Relaxed surfaces of LaCo2As2 (I4/mmm)

Miller indices refer to the conventional cell with roughly a = 4.1 Å, c = 10.5 Å. A slab's termination, or an adsorbate's site, needn't be the most stable one. Unless it was free, the lattice is the bulk crystal's, which may come from another functional.

A (103) slab (6 As, 6 Co and 3 La atoms, net moment 2.9 μB), relaxed in RPBE:
15
Lattice="4.089 0 0 -2.0445 8.1421 0 0 0 22.363" pbc="T T F"
As 0 7.415 8.18
Co 2.044 1.605 8.444
As 0 2.602 8.418
La 2.044 5.105 8.64
Co 0 0.155 9.094
Co 0 6.823 10.479
As 0 4.511 11.003
La 2.044 1.982 11.182
As 2.045 7.595 11.36
Co 2.044 5.282 11.884
Co 0 3.808 13.269
La 0 7 13.723
As 0 1.361 13.945
Co 2.044 2.359 13.919
As 2.044 4.69 14.183

A (103) slab with H added as an adsorbate (12 As, 12 Co, 1 H and 6 La atoms, net moment 4.6 μB), relaxed in RPBE with the first 16 atoms held:
31
Lattice="8.1779 0 0 -2.0445 8.1421 0 0 0 22.363" pbc="T T F"
As 0 7.415 6.93
As 4.089 7.415 6.93
Co 2.044 1.605 7.194
Co 6.133 1.605 7.194
As 0 2.602 7.168
As 4.089 2.602 7.168
La 2.044 5.105 7.39
La 6.133 5.105 7.39
Co 0 0.155 7.844
Co 4.089 0.155 7.844
Co 0 6.823 9.229
Co 4.089 6.823 9.229
As 0 4.511 9.753
As 4.089 4.511 9.753
La 2.044 1.982 9.932
La 6.133 1.982 9.932
As 2.046 7.606 10.101
As 6.132 7.588 10.102
Co 2.045 5.301 10.609
Co 6.132 5.269 10.635
Co 4.12 3.747 12.011
Co -0.026 3.75 12.013
La -0.011 6.967 12.461
La 4.103 7.018 12.507
As 0.032 1.375 12.629
As 4.062 1.365 12.626
Co 2.048 2.352 12.739
As 6.13 4.641 12.936
As 2.054 4.67 12.889
Co 6.136 2.243 12.956
H 6.132 1.206 14.08

A (103) slab with H added as an adsorbate (12 As, 12 Co, 1 H and 6 La atoms, net moment 4.7 μB), relaxed in RPBE with the first 16 atoms held:
31
Lattice="8.1779 0 0 -2.0445 8.1421 0 0 0 22.363" pbc="T T F"
As 0 7.415 6.93
As 4.089 7.415 6.93
Co 2.044 1.605 7.194
Co 6.133 1.605 7.194
As 0 2.602 7.168
As 4.089 2.602 7.168
La 2.044 5.105 7.39
La 6.133 5.105 7.39
Co 0 0.155 7.844
Co 4.089 0.155 7.844
Co 0 6.823 9.229
Co 4.089 6.823 9.229
As 0 4.511 9.753
As 4.089 4.511 9.753
La 2.044 1.982 9.932
La 6.133 1.982 9.932
As 2.044 7.594 10.113
As 6.132 7.59 10.11
Co 2.045 5.286 10.626
Co 6.131 5.279 10.635
Co -0.01 3.787 11.987
Co 4.097 3.858 12.015
La 0.054 7.004 12.549
La 4.032 7.045 12.549
Co 2.018 2.291 12.641
As -0.019 1.318 12.689
As 4.104 1.529 12.661
Co 6.159 2.378 12.698
As 2.033 4.592 12.896
As 6.14 4.709 12.939
H 2.043 7.334 13.546

A (103) slab with H added as an adsorbate (12 As, 12 Co, 1 H and 6 La atoms, net moment 6 μB), relaxed in RPBE with the first 16 atoms held:
31
Lattice="8.1779 0 0 -2.0445 8.1421 0 0 0 22.363" pbc="T T F"
As 0 7.415 6.93
As 4.089 7.415 6.93
Co 2.044 1.605 7.194
Co 6.133 1.605 7.194
As 0 2.602 7.168
As 4.089 2.602 7.168
La 2.044 5.105 7.39
La 6.133 5.105 7.39
Co 0 0.155 7.844
Co 4.089 0.155 7.844
Co 0 6.823 9.229
Co 4.089 6.823 9.229
As 0 4.511 9.753
As 4.089 4.511 9.753
La 2.044 1.982 9.932
La 6.133 1.982 9.932
As 2.043 7.586 10.106
As 6.135 7.583 10.104
Co 2.048 5.273 10.624
Co 6.121 5.268 10.645
Co 0.012 3.773 12.026
Co 4.087 3.884 12.063
La -0.033 7.047 12.481
La 4.118 6.967 12.488
As 4.112 1.18 12.642
Co 6.101 2.322 12.641
As 0.039 1.422 12.676
Co 2.162 2.418 12.758
As 6.174 4.669 12.949
As 1.955 4.784 12.939
H 3.429 3.081 13.444

A (103) slab with H added as an adsorbate (12 As, 12 Co, 1 H and 6 La atoms, net moment 4.7 μB), relaxed in RPBE with the first 16 atoms held:
31
Lattice="8.1779 0 0 -2.0445 8.1421 0 0 0 22.363" pbc="T T F"
As 0 7.415 6.93
As 4.089 7.415 6.93
Co 2.044 1.605 7.194
Co 6.133 1.605 7.194
As 0 2.602 7.168
As 4.089 2.602 7.168
La 2.044 5.105 7.39
La 6.133 5.105 7.39
Co 0 0.155 7.844
Co 4.089 0.155 7.844
Co 0 6.823 9.229
Co 4.089 6.823 9.229
As 0 4.511 9.753
As 4.089 4.511 9.753
La 2.044 1.982 9.932
La 6.133 1.982 9.932
As 2.045 7.587 10.112
As 6.133 7.621 10.125
Co 2.05 5.273 10.632
Co 6.127 5.297 10.638
Co 0.002 3.825 12
Co 4.089 3.834 12.001
As 4.089 1.428 12.541
La -0.022 7.007 12.478
La 4.113 7.033 12.484
Co 2.002 2.386 12.603
Co 6.182 2.373 12.599
As 2.057 4.705 12.934
As 6.123 4.686 12.932
As 0.006 1.335 13.24
H 0.003 1.628 14.769

A (103) slab with N added as an adsorbate (12 As, 12 Co, 6 La and 1 N atoms, net moment 4.9 μB), relaxed in RPBE with the first 16 atoms held:
31
Lattice="8.1779 0 0 -2.0445 8.1421 0 0 0 22.363" pbc="T T F"
As 0 7.415 6.93
As 4.089 7.415 6.93
Co 2.044 1.605 7.194
Co 6.133 1.605 7.194
As 0 2.602 7.168
As 4.089 2.602 7.168
La 2.044 5.105 7.39
La 6.133 5.105 7.39
Co 0 0.155 7.844
Co 4.089 0.155 7.844
Co 0 6.823 9.229
Co 4.089 6.823 9.229
As 0 4.511 9.753
As 4.089 4.511 9.753
La 2.044 1.982 9.932
La 6.133 1.982 9.932
As 2.045 7.583 10.133
As 6.133 7.601 10.11
Co 2.047 5.262 10.65
Co 6.132 5.293 10.664
Co 4.083 3.886 12.012
Co 0.016 4.006 12.011
As 4.074 1.517 12.539
Co 6.169 2.417 12.561
Co 2.009 2.502 12.627
La -0.103 7.15 12.71
La 4.207 7.167 12.715
As 0.017 1.536 12.916
As 6.113 4.69 12.957
As 2.077 4.813 12.977
N 6.148 7.97 13.662

A (103) slab with N added as an adsorbate (12 As, 12 Co, 6 La and 1 N atoms, net moment 4.8 μB), relaxed in RPBE with the first 16 atoms held:
31
Lattice="8.1779 0 0 -2.0445 8.1421 0 0 0 22.363" pbc="T T F"
As 0 7.415 6.93
As 4.089 7.415 6.93
Co 2.044 1.605 7.194
Co 6.133 1.605 7.194
As 0 2.602 7.168
As 4.089 2.602 7.168
La 2.044 5.105 7.39
La 6.133 5.105 7.39
Co 0 0.155 7.844
Co 4.089 0.155 7.844
Co 0 6.823 9.229
Co 4.089 6.823 9.229
As 0 4.511 9.753
As 4.089 4.511 9.753
La 2.044 1.982 9.932
La 6.133 1.982 9.932
As 2.045 7.601 10.114
As 6.132 7.603 10.116
Co 2.045 5.276 10.547
Co 6.132 5.311 10.624
Co 0 3.831 12
Co 4.096 3.864 12.006
As 4.104 1.538 12.65
As -0.014 1.421 12.728
Co 6.155 2.437 12.716
La 3.984 7.05 12.7
La 0.103 7.062 12.696
Co 2.027 2.361 12.763
As 2.04 4.665 12.82
As 6.14 4.749 12.919
N 2.039 6.299 13.728
